Relaxed crystal structures

PbGeSe2 (R3m), relaxed in r2SCAN+rVV10:
{"group": "R3m", "cell": {"a": 4.123, "c": 20.882}, "sites": [["Ge", "3a", 0, 0, 0], ["Pb", "3a", 0, 0, 0.5008], ["Se", "3a", 0, 0, 0.7318], ["Se", "3a", 0, 0, 0.2492]]}

GeS (R-3m), relaxed in r2SCAN+rVV10:
{"group": "R-3m", "cell": {"a": 3.603, "c": 22.744}, "sites": [["Ge", "6c", 0, 0, 0.2104], ["S", "6c", 0, 0, 0.402]]}

SnGeSeS (P21/m), relaxed in r2SCAN+rVV10:
{"group": "P2_1/m", "cell": {"a": 11.176, "b": 3.895, "c": 4.45, "beta": 89.19}, "sites": [["Ge", "2e", 0.1306, 0.25, 0.1162], ["Sn", "2e", 0.6191, 0.25, 0.3765], ["S", "2e", 0.3451, 0.25, 0.015], ["Se", "2e", 0.8574, 0.25, 0.5033]]}

SnGeS2 (P21/m), relaxed in r2SCAN+rVV10:
{"group": "P2_1/m", "cell": {"a": 10.923, "b": 3.782, "c": 4.435, "beta": 89.79}, "sites": [["Ge", "2e", 0.1179, 0.25, 0.1394], ["Sn", "2e", 0.6258, 0.25, 0.3789], ["S", "2e", 0.3371, 0.25, 0.0187], ["S", "2e", 0.8589, 0.25, 0.5091]]}

SnGeS2 (Pmc21), relaxed in r2SCAN+rVV10:
{"group": "Pmc2_1", "cell": {"a": 3.777, "b": 4.446, "c": 10.802}, "sites": [["Sn", "2a", 0, 0.1216, 0], ["Ge", "2b", 0.5, 0.3877, 0.2381], ["S", "2a", 0, 0.262, 0.7571], ["S", "2b", 0.5, 0.273, 0.4552]]}

GeAs2S (Pmn21), relaxed in r2SCAN+rVV10:
{"group": "Pmn2_1", "cell": {"a": 3.634, "b": 10.857, "c": 4.543}, "sites": [["Ge", "2a", 0, 0.8783, 0.128], ["S", "2a", 0, 0.0932, 0.9769], ["As", "2a", 0, 0.389, 0.3938], ["As", "2a", 0, 0.6101, 0.5263]]}
